Relaxed structures: P63mc CdSe(10-10) on P63/m PrBr3(11-20)

2 cells of CdSe(10-10) on 1 of PrBr3(11-20), with [1-210] along [0001]; the film is strained by +2.6% and −2.5% in the plane and −0.2% along its normal. The learned potential PET-MAD placed the film on the substrate, for up to three pairs of terminations. DFT then relaxed up to 6 Å on each side of the interface, with the rest of the substrate held and the rest of the film rigid, and the same atoms of each slab alone.

The interface (30 Br, 24 Cd, 10 Pr and 24 Se atoms), relaxed in r2SCAN+rVV10:
88
Lattice="4.4416 0 0 0 13.7427 0 0 0 56" pbc="T T F"
Br 3.335 11.335 7.093
Br 1.114 0.577 7.818
Br 1.112 4.038 8.112
Pr 1.109 11.469 9.122
Pr 3.33 2.319 9.203
Br 3.334 9.444 9.978
Br 3.331 13.158 10.4
Br 3.333 4.829 11.028
Br 1.112 2.034 11.307
Br 1.112 7.454 11.905
Br 1.11 11.096 12.293
Pr 1.11 4.581 13.167
Pr 3.331 9.162 13.167
Br 3.331 2.639 14.008
Br 3.331 6.28 14.428
Br 3.331 11.694 15.032
Br 1.11 8.919 15.269
Br 1.11 0.591 15.873
Br 1.11 4.232 16.293
Pr 3.331 2.29 17.134
Pr 1.11 11.452 17.134
Br 3.331 9.511 17.976
Br 3.331 13.152 18.395
Br 3.331 4.823 18.999
Br 1.11 2.048 19.236
Br 1.11 7.462 19.841
Br 1.11 11.103 20.26
Pr 1.11 4.581 21.102
Pr 3.331 9.162 21.102
Br 3.331 2.6 21.853
Br 3.331 6.24 22.35
Br 3.33 11.533 23.075
Br 1.111 8.833 23.241
Br 1.111 0.424 23.612
Br 1.11 4.172 24.224
Pr 3.331 2.081 24.817
Pr 1.11 11.281 25.245
Br 3.331 9.526 26.235
Br 3.331 13.161 26.248
Br 1.111 2.129 26.884
Se 1.114 11.704 28.599
Se 1.118 5.026 28.674
Cd 1.115 0.484 29.19
Cd 1.119 7.407 29.46
Cd 3.338 4.314 29.925
Cd 3.335 11.211 29.948
Se 3.336 1.596 30.075
Se 3.339 8.559 30.144
Se 3.34 5.019 32.527
Se 3.34 11.925 32.52
Cd 3.34 0.825 32.602
Cd 3.34 7.649 32.639
Se 1.119 1.646 33.758
Cd 1.119 4.289 33.778
Se 1.119 8.517 33.758
Cd 1.119 11.161 33.778
Cd 1.119 0.855 36.281
Se 1.12 5.084 36.301
Cd 1.119 7.726 36.281
Se 1.12 11.955 36.301
Se 3.34 1.646 37.498
Cd 3.34 4.289 37.518
Se 3.34 8.517 37.498
Cd 3.34 11.161 37.518
Cd 3.34 0.855 40.021
Se 3.341 5.084 40.041
Cd 3.34 7.726 40.021
Se 3.341 11.955 40.041
Se 1.119 1.646 41.238
Se 1.119 8.517 41.238
Cd 1.119 4.289 41.258
Cd 1.119 11.161 41.258
Cd 1.119 0.855 43.761
Se 1.12 5.084 43.781
Cd 1.119 7.726 43.761
Se 1.12 11.955 43.781
Cd 3.342 4.246 44.936
Cd 3.342 11.117 44.936
Se 3.339 1.605 45
Se 3.339 8.476 45
Se 3.342 5.03 47.473
Se 3.342 11.901 47.473
Cd 3.342 0.863 47.578
Cd 3.342 7.735 47.578
Cd 1.122 3.795 48.085
Cd 1.122 10.666 48.085
Se 1.121 1.405 48.895
Se 1.121 8.276 48.895

The slab of P63/m PrBr3(11-20) alone (30 Br and 10 Pr atoms), relaxed in r2SCAN+rVV10:
40
Lattice="4.4416 0 0 0 13.7427 0 0 0 33.6" pbc="T T F"
Br 3.335 11.335 6.759
Br 1.114 0.577 7.484
Br 1.112 4.038 7.778
Pr 1.109 11.469 8.789
Pr 3.33 2.319 8.869
Br 3.334 9.444 9.644
Br 3.331 13.158 10.066
Br 3.333 4.829 10.694
Br 1.112 2.034 10.973
Br 1.112 7.454 11.571
Br 1.11 11.096 11.959
Pr 1.11 4.581 12.833
Pr 3.331 9.162 12.833
Br 3.331 2.639 13.675
Br 3.331 6.28 14.094
Br 3.331 11.694 14.698
Br 1.11 8.919 14.935
Br 1.11 0.591 15.54
Br 1.11 4.232 15.959
Pr 3.331 2.29 16.8
Pr 1.11 11.452 16.8
Br 3.331 9.511 17.642
Br 3.331 13.152 18.061
Br 3.331 4.823 18.666
Br 1.11 2.048 18.903
Br 1.11 7.462 19.507
Br 1.11 11.103 19.926
Pr 1.11 4.581 20.768
Pr 3.331 9.162 20.768
Br 3.331 2.65 21.634
Br 3.331 6.288 22.014
Br 3.33 11.708 22.594
Br 1.11 8.923 22.899
Br 1.108 0.562 23.475
Br 1.109 4.266 23.928
Pr 1.107 11.45 24.683
Pr 3.329 2.238 24.756
Br 3.328 9.748 25.789
Br 3.328 13.174 26.072
Br 1.108 2.367 26.778

The strained slab of P63mc CdSe(10-10) alone (24 Cd and 24 Se atoms), relaxed in r2SCAN+rVV10:
48
Lattice="4.4416 0 0 0 13.7427 0 0 0 33.6" pbc="T T F"
Se 1.123 4.845 6.674
Se 1.119 11.719 6.673
Cd 1.126 0.365 7.483
Cd 1.122 7.234 7.487
Cd 3.344 4.293 7.988
Cd 3.341 11.166 7.988
Se 3.346 1.589 8.1
Se 3.341 8.464 8.103
Cd 3.342 0.799 10.634
Se 3.341 5.03 10.572
Cd 3.342 7.669 10.636
Se 3.342 11.903 10.572
Se 1.12 1.637 11.79
Cd 1.121 4.28 11.81
Se 1.12 8.508 11.79
Cd 1.121 11.152 11.81
Cd 1.12 0.846 14.312
Se 1.121 5.075 14.332
Cd 1.12 7.717 14.312
Se 1.121 11.946 14.332
Se 3.341 1.637 15.53
Cd 3.341 4.28 15.55
Se 3.341 8.508 15.53
Cd 3.341 11.152 15.55
Cd 3.341 0.846 18.052
Se 3.342 5.075 18.072
Cd 3.341 7.717 18.052
Se 3.342 11.946 18.072
Se 1.12 1.637 19.27
Cd 1.121 4.28 19.29
Se 1.12 8.508 19.27
Cd 1.121 11.152 19.29
Cd 1.12 0.846 21.792
Se 1.121 5.075 21.812
Cd 1.12 7.717 21.792
Se 1.121 11.946 21.812
Se 3.341 1.596 23.032
Cd 3.343 4.237 22.967
Se 3.341 8.467 23.032
Cd 3.343 11.109 22.967
Se 3.343 5.021 25.504
Se 3.343 11.892 25.504
Cd 3.344 0.854 25.61
Cd 3.344 7.726 25.61
Cd 1.123 3.786 26.116
Cd 1.123 10.657 26.116
Se 1.122 1.396 26.927
Se 1.122 8.267 26.927
